Relaxed structures: Pnma LaYO3(100) on F-43m GaAs(100)

2 cells of LaYO3(100) on 6 of GaAs(100), with [001] along [001]; the film is strained by −0.1% and −3.7% in the plane and +1.7% along its normal. The learned potential PET-MAD placed the film on the substrate, for up to three pairs of terminations. DFT then relaxed up to 6 Å on each side of the interface, with the rest of the substrate held and the rest of the film rigid, and the same atoms of each slab alone.

The interface (48 As, 48 Ga, 24 La, 72 O and 24 Y atoms), relaxed in r2SCAN+rVV10:
216
Lattice="3.9949 3.9949 0 -11.9848 11.9848 0 0 0 53.76" pbc="T T F"
Ga 0.001 -0.001 7.109
Ga -3.994 3.994 7.109
Ga -7.989 7.989 7.109
As -0.006 2.286 7.203
As -0.003 5.702 7.203
As -4.001 6.281 7.203
As -3.998 9.697 7.203
As -7.996 10.276 7.203
As -7.993 13.692 7.203
Ga 1.994 1.995 8.711
Ga -2.001 5.99 8.711
Ga 1.993 5.991 8.71
Ga -5.996 9.985 8.711
Ga -2.002 9.986 8.71
Ga -5.997 13.981 8.71
As -2 3.992 10.159
As 1.999 3.991 10.157
As -5.995 7.987 10.159
As -1.996 7.986 10.157
As -9.99 11.982 10.159
As -5.991 11.981 10.157
Ga 0 0 11.566
Ga -3.995 3.995 11.566
Ga 0 3.995 11.566
Ga -7.99 7.99 11.566
Ga -3.995 7.99 11.566
Ga -7.99 11.985 11.566
As 0 1.998 12.978
As -3.995 5.992 12.978
As 0 5.992 12.978
As -7.99 9.987 12.978
As -3.995 9.987 12.978
As -7.99 13.982 12.978
Ga -1.997 1.998 14.391
Ga 1.997 1.997 14.391
Ga -5.992 5.992 14.391
Ga -1.997 5.992 14.391
Ga -9.987 9.987 14.391
Ga -5.992 9.987 14.391
As -1.997 3.995 15.803
As 1.997 3.995 15.803
As -5.992 7.99 15.803
As -1.997 7.99 15.803
As -9.987 11.985 15.803
As -5.992 11.985 15.803
Ga 0 0 17.216
Ga -3.995 3.995 17.216
Ga 0 3.995 17.216
Ga -7.99 7.99 17.216
Ga -3.995 7.99 17.216
Ga -7.99 11.985 17.216
As 0 1.998 18.628
As -3.995 5.992 18.628
As 0 5.992 18.628
As -7.99 9.987 18.628
As -3.995 9.987 18.628
As -7.99 13.982 18.628
Ga -1.997 1.998 20.041
Ga 1.998 1.998 20.041
Ga -5.992 5.992 20.041
Ga -1.997 5.992 20.041
Ga -9.987 9.987 20.041
Ga -5.992 9.987 20.041
As -1.997 3.995 21.453
As 1.997 3.995 21.453
As -5.992 7.99 21.453
As -1.997 7.99 21.453
As -9.987 11.985 21.453
As -5.992 11.985 21.453
Ga 0 3.947 22.846
Ga -3.997 8.005 22.828
Ga -0.002 7.961 22.849
Ga 0.004 0.004 22.903
Ga -7.988 8.009 22.884
Ga -7.988 12.025 22.878
As -0.004 5.936 24.212
As -4.022 6.006 24.192
As 0.025 2.008 24.333
As -7.94 10.028 24.285
As -3.988 9.967 24.269
As -8.022 13.999 24.346
Ga -2.035 6.011 25.572
Ga 1.967 6.017 25.663
Ga -1.979 9.944 25.652
Ga -9.951 10.05 25.667
Ga -5.941 9.977 25.741
Ga 1.981 2.043 25.862
As -2.471 3.996 27.031
As -1.642 7.933 27.066
As -5.583 12.062 27.135
As -6.193 7.897 27.225
As -10.137 11.962 27.226
As 2.034 4.155 27.316
Ga -0.323 4.553 27.713
Ga -3.876 7.808 27.686
Ga -7.827 11.799 27.769
O -0.751 5.193 29.458
O -7.42 11.163 29.49
O -3.812 7.873 29.577
O -9.762 13.906 29.733
La -5.05 10.08 30.067
Y -11.325 12.508 30.185
Y -2.379 3.644 30.297
O -4.341 4.645 30.289
La 1.193 3.931 30.436
O -10.448 10.541 30.393
Y -5.388 6.548 30.465
Y -8.553 9.579 30.453
O -0.547 2.401 30.584
La -1.839 6.999 30.692
O -6.508 8.545 30.751
La -8.069 13.034 30.935
O -3.148 9.81 31.585
O -5.307 11.827 31.585
O 0.865 6.058 31.691
O 3.092 3.79 31.758
O -2.006 4.801 32.141
O -10.325 12.939 32.301
O -4.408 6.907 32.356
O -8.104 10.579 32.351
La -0.981 1.929 33.066
O -1.442 7.583 33.078
La -7.023 7.969 33.133
O -7.449 13.488 33.251
Y -0.411 5.595 33.49
Y -3.436 8.572 33.469
Y -6.429 11.51 33.521
Y -9.419 14.538 33.556
O 0.58 3.592 33.703
La -3.827 5.135 33.8
La -9.892 11.134 33.814
O -5.435 9.526 33.859
O 3.384 4.232 34.7
O 1.239 6.369 34.697
O -2.609 10.225 34.7
O -4.753 12.362 34.697
O -1.602 5.229 35.379
O -3.754 7.363 35.373
O -7.594 11.221 35.379
O -9.747 13.355 35.373
La 1.147 4.135 36.228
O -4.442 4.536 36.21
La -4.846 10.127 36.228
O -10.435 10.529 36.21
Y -2.428 3.552 36.58
Y -5.427 6.549 36.583
Y -8.42 9.544 36.58
Y -11.419 12.542 36.583
O -0.417 2.569 36.949
La -2.01 6.964 36.932
O -6.41 8.561 36.949
La -8.003 12.956 36.932
O 2.892 3.734 37.79
O 0.742 5.87 37.782
O -3.1 9.727 37.79
O -5.251 11.862 37.782
O -2.104 4.736 38.461
O -4.255 6.871 38.469
O -8.096 10.729 38.461
O -10.247 12.863 38.469
La -1.011 1.968 39.321
O -1.416 7.561 39.3
La -7.004 7.961 39.321
O -7.408 13.553 39.3
Y -0.433 5.548 39.667
Y -3.426 8.546 39.67
Y -6.425 11.541 39.667
Y -9.419 14.538 39.67
O 0.553 3.537 40.039
La -3.847 5.135 40.022
O -5.44 9.529 40.039
La -9.839 11.127 40.022
O 3.384 4.232 40.877
O 1.239 6.369 40.874
O -2.609 10.225 40.877
O -4.753 12.362 40.874
O -1.602 5.229 41.556
O -3.754 7.363 41.551
O -7.594 11.221 41.556
O -9.747 13.355 41.551
La 1.139 4.132 42.38
O -4.425 4.554 42.437
La -4.853 10.124 42.38
O -10.418 10.546 42.437
Y 0.574 0.578 42.777
Y -2.409 3.563 42.773
Y -5.418 6.57 42.777
Y -8.401 9.555 42.773
La -2.033 6.947 43.139
La -8.026 12.939 43.139
O -0.414 2.574 43.189
O -6.407 8.566 43.189
O 2.888 3.665 43.911
O 0.677 5.878 43.911
O -3.105 9.657 43.911
O -5.315 11.87 43.911
O -2.057 4.842 44.585
O -4.138 6.925 44.584
O -8.049 10.835 44.585
O -10.13 12.917 44.584
La -0.935 2.051 45.637
O -1.528 7.45 45.648
La -6.927 8.043 45.637
O -7.521 13.443 45.648
Y 2.584 2.705 45.787
Y -0.282 5.569 45.788
Y -3.408 8.697 45.787
Y -6.274 11.562 45.788
La -3.94 5.037 46.079
La -9.932 11.03 46.079
O 0.621 3.604 46.185
O -5.372 9.597 46.185
O -0.021 0.154 46.671
O -2.834 2.968 46.668
O -6.014 6.147 46.671
O -8.826 8.96 46.668

The strained slab of Pnma LaYO3(100) alone (24 La, 72 O and 24 Y atoms), relaxed in r2SCAN+rVV10:
120
Lattice="3.9949 3.9949 0 -11.9848 11.9848 0 0 0 30.24" pbc="T T F"
O -1.018 5.161 6.59
O -3.817 7.96 6.59
O -7.011 11.154 6.59
O -9.81 13.952 6.59
O -4.364 4.615 7.035
O -10.356 10.607 7.036
La 1.053 4.039 7.21
La -4.94 10.031 7.21
Y -2.41 3.709 7.438
Y -5.27 6.569 7.439
Y -8.402 9.702 7.438
Y -11.262 12.562 7.439
O -0.552 2.434 7.547
O -6.545 8.427 7.547
La -1.927 7.052 7.626
La -7.92 13.045 7.626
O 2.967 3.842 8.669
O 0.856 5.953 8.668
O -3.026 9.834 8.669
O -5.137 11.945 8.668
O -2.078 4.662 9.322
O -4.315 6.902 9.321
O -8.071 10.654 9.322
O -10.307 12.895 9.321
La -1.024 1.962 10.1
O -1.404 7.576 10.066
La -7.017 7.955 10.099
O -7.396 13.568 10.066
Y -0.415 5.584 10.47
Y -3.395 8.565 10.473
Y -6.407 11.576 10.47
Y -9.387 14.557 10.473
O 0.583 3.569 10.754
O -5.41 9.561 10.754
La -3.839 5.141 10.856
La -9.831 11.133 10.856
O 3.393 4.24 11.693
O 1.248 6.377 11.691
O -2.6 10.233 11.693
O -4.745 12.37 11.691
O -1.593 5.237 12.372
O -3.745 7.371 12.367
O -7.585 11.229 12.372
O -9.738 13.363 12.367
La 1.155 4.143 13.221
O -4.433 4.544 13.203
La -4.837 10.135 13.221
O -10.426 10.537 13.203
Y -2.419 3.56 13.573
Y -5.418 6.557 13.576
Y -8.412 9.552 13.573
Y -11.41 12.55 13.576
O -0.409 2.577 13.942
La -2.001 6.972 13.925
O -6.401 8.569 13.942
La -7.994 12.964 13.925
O 2.901 3.742 14.783
O 0.751 5.878 14.775
O -3.091 9.735 14.783
O -5.242 11.87 14.775
O -2.095 4.744 15.454
O -4.246 6.879 15.463
O -8.088 10.737 15.454
O -10.238 12.871 15.463
La -1.003 1.976 16.314
O -1.407 7.569 16.294
La -6.995 7.969 16.314
O -7.399 13.561 16.294
Y -0.424 5.556 16.661
Y -3.417 8.554 16.663
Y -6.416 11.549 16.661
Y -9.41 14.546 16.663
O 0.561 3.545 17.033
La -3.838 5.143 17.015
O -5.431 9.537 17.033
La -9.83 11.135 17.015
O 3.393 4.24 17.87
O 1.248 6.377 17.868
O -2.6 10.233 17.87
O -4.745 12.37 17.868
O -1.593 5.237 18.549
O -3.745 7.371 18.544
O -7.585 11.229 18.549
O -9.738 13.363 18.544
La 1.148 4.139 19.373
O -4.417 4.562 19.43
La -4.844 10.132 19.373
O -10.409 10.554 19.43
Y 0.583 0.585 19.77
Y -2.4 3.571 19.767
Y -5.41 6.578 19.77
Y -8.392 9.563 19.767
La -2.025 6.955 20.132
La -8.017 12.947 20.132
O -0.405 2.582 20.182
O -6.398 8.574 20.182
O 2.897 3.673 20.904
O 0.686 5.886 20.904
O -3.096 9.665 20.904
O -5.306 11.878 20.904
O -2.048 4.85 21.578
O -4.129 6.932 21.577
O -8.04 10.842 21.578
O -10.121 12.925 21.577
La -0.926 2.059 22.63
O -1.519 7.458 22.642
La -6.918 8.051 22.63
O -7.512 13.451 22.642
Y 2.593 2.713 22.781
Y -0.273 5.577 22.781
Y -3.399 8.705 22.781
Y -6.265 11.57 22.781
La -3.931 5.045 23.073
La -9.923 11.038 23.073
O 0.63 3.612 23.178
O -5.363 9.605 23.178
O -0.013 0.162 23.664
O -2.825 2.976 23.661
O -6.005 6.154 23.664
O -8.818 8.968 23.661

The interface (48 As, 48 Ga, 24 La, 72 O and 24 Y atoms), relaxed in r2SCAN+rVV10:
216
Lattice="3.9949 3.9949 0 -11.9848 11.9848 0 0 0 56" pbc="T T F"
As 0.002 5.972 7.019
As -3.993 9.967 7.019
As -7.987 13.962 7.019
Ga -1.498 5.989 8.804
Ga 1.494 5.989 8.811
Ga -5.493 9.984 8.804
Ga -2.501 9.984 8.811
Ga -9.488 13.979 8.804
Ga -6.496 13.979 8.811
As -1.998 3.994 10.13
As 1.998 3.991 10.132
As -5.993 7.989 10.13
As -1.997 7.986 10.132
As -9.988 11.984 10.13
As -5.991 11.981 10.132
Ga 0 0.022 11.564
Ga -3.995 4.017 11.564
Ga -0.001 3.974 11.563
Ga -7.99 8.011 11.564
Ga -3.996 7.969 11.563
Ga -7.991 11.964 11.563
As 0 1.998 12.978
As -3.995 5.992 12.978
As 0 5.992 12.978
As -7.99 9.987 12.978
As -3.995 9.987 12.978
As -7.99 13.982 12.978
Ga -1.997 1.998 14.391
Ga 1.997 1.997 14.391
Ga -5.992 5.992 14.391
Ga -1.997 5.992 14.391
Ga -9.987 9.987 14.391
Ga -5.992 9.987 14.391
As -1.997 3.995 15.803
As 1.997 3.995 15.803
As -5.992 7.99 15.803
As -1.997 7.99 15.803
As -9.987 11.985 15.803
As -5.992 11.985 15.803
Ga 0 0 17.216
Ga -3.995 3.995 17.216
Ga 0 3.995 17.216
Ga -7.99 7.99 17.216
Ga -3.995 7.99 17.216
Ga -7.99 11.985 17.216
As 0 1.998 18.628
As -3.995 5.992 18.628
As 0 5.992 18.628
As -7.99 9.987 18.628
As -3.995 9.987 18.628
As -7.99 13.982 18.628
Ga -1.997 1.998 20.04
Ga 1.998 1.998 20.04
Ga -5.992 5.992 20.04
Ga -1.997 5.992 20.04
Ga -9.987 9.987 20.04
Ga -5.992 9.987 20.04
As -1.997 3.995 21.453
As 1.997 3.995 21.453
As -5.992 7.99 21.453
As -1.997 7.99 21.453
As -9.987 11.985 21.453
As -5.992 11.985 21.453
Ga 0 0 22.865
Ga -3.995 3.995 22.865
Ga 0 3.995 22.865
Ga -7.99 7.99 22.865
Ga -3.995 7.99 22.865
Ga -7.99 11.985 22.865
As 0.004 6.003 24.224
As 0.055 1.996 24.27
As -3.987 5.975 24.288
As -7.961 9.995 24.312
As -3.964 9.981 24.299
As -7.934 13.964 24.265
Ga -2 2.031 25.602
Ga -1.954 5.9 25.663
Ga -5.942 9.948 25.726
Ga -1.979 9.946 25.737
Ga -9.969 10.052 25.735
Ga -9.898 13.914 25.689
As 2.087 4.016 26.904
As -1.778 3.935 27.135
As -1.896 7.869 27.086
As -5.925 12.009 27.118
As -5.872 7.946 27.194
As -10.079 12.009 27.278
Ga -3.819 4.198 28.37
Ga -7.965 11.604 28.37
Ga -0.247 0.898 28.518
Ga 0.332 3.332 28.504
Ga -3.805 7.343 28.497
Ga -7.911 8.401 28.459
As 1.63 4.903 29.949
As -4.469 5.696 30.059
As -7.607 10.062 30.104
O 1.723 4.578 31.721
O -7.552 13.817 31.746
O -4.292 10.662 31.813
O -1.564 7.866 31.91
O 1.12 1.277 32.274
La 0.486 6.865 32.41
La -5.409 12.746 32.411
O -4.856 7.376 32.53
Y -5.805 9.315 32.636
Y -8.875 12.336 32.604
Y 0.183 3.2 32.741
Y -2.918 6.383 32.666
O -0.973 5.147 32.814
La -2.479 9.798 32.934
O -6.979 11.218 33.012
La -8.28 15.589 32.982
O -1.541 2.493 33.856
O -3.615 4.627 33.924
O -7.52 8.554 33.922
O -9.737 10.685 33.86
O 1.256 3.588 34.518
O -8.554 13.402 34.506
O -2.533 7.262 34.636
O -4.79 9.625 34.557
O 0.123 0.279 35.348
La -1.523 4.702 35.361
O -5.907 6.25 35.351
La -7.477 10.653 35.355
Y 2.114 5.275 35.72
Y -0.909 8.271 35.739
Y -3.888 11.266 35.736
Y -6.875 14.243 35.746
O 0.11 6.253 36.035
La 1.696 1.833 36.107
La -4.329 7.839 36.069
O -5.896 12.258 36.064
O -1.08 2.942 36.943
O -3.225 5.079 36.94
O -7.072 8.935 36.943
O -9.217 11.072 36.94
O 1.769 4.075 37.616
O -2.07 7.934 37.622
O -4.223 10.068 37.616
O -8.063 13.926 37.622
O 1.081 1.249 38.453
La 0.678 6.84 38.471
O -4.911 7.241 38.453
La -5.315 12.832 38.471
Y 0.097 3.262 38.826
Y -2.897 6.257 38.823
Y -5.896 9.254 38.826
Y -8.889 12.249 38.823
La 3.513 3.676 39.175
O -0.886 5.274 39.192
La -2.479 9.669 39.175
O -6.879 11.266 39.192
O -1.571 2.444 40.033
O -3.722 4.58 40.025
O -7.564 8.437 40.033
O -9.714 10.572 40.025
O 1.269 3.583 40.712
O -2.573 7.441 40.704
O -4.724 9.576 40.712
O -8.565 13.434 40.704
O 0.113 0.279 41.543
O -5.88 6.271 41.543
La -1.48 4.673 41.563
La -7.473 10.666 41.563
Y 2.097 5.258 41.913
Y -0.901 8.253 41.91
Y -3.895 11.251 41.913
Y -6.894 14.246 41.91
La 1.677 1.847 42.265
O 0.084 6.242 42.282
La -4.316 7.84 42.265
O -5.909 12.234 42.282
O -1.08 2.942 43.12
O -3.225 5.079 43.117
O -7.072 8.935 43.12
O -9.217 11.072 43.117
O 1.769 4.075 43.794
O -2.07 7.934 43.799
O -4.223 10.068 43.794
O -8.063 13.926 43.799
La 0.67 6.837 44.623
La -5.322 12.829 44.623
O 1.098 1.266 44.68
O -4.894 7.259 44.68
Y 0.105 3.282 45.02
Y -2.878 6.268 45.016
Y -5.887 9.275 45.02
Y -8.87 12.26 45.016
La 3.49 3.659 45.382
O -0.883 5.279 45.432
La -2.502 9.652 45.382
O -6.875 11.271 45.432
O -1.576 2.375 46.154
O -3.787 4.588 46.154
O -7.568 8.367 46.154
O -9.779 10.58 46.154
O 1.386 3.637 46.827
O -2.526 7.547 46.828
O -4.606 9.629 46.827
O -8.518 13.54 46.828
O 0 0.168 47.891
La -1.404 4.756 47.88
O -5.992 6.16 47.891
La -7.396 10.748 47.88
Y 2.116 5.41 48.03
Y -0.751 8.274 48.031
Y -3.877 11.402 48.03
Y -6.743 14.267 48.031
La 1.584 1.75 48.322
La -4.409 7.742 48.322
O 0.152 6.309 48.428
O -5.841 12.302 48.428
O -0.49 2.859 48.914
O -3.303 5.673 48.911
O -6.483 8.851 48.914
O -9.295 11.665 48.911
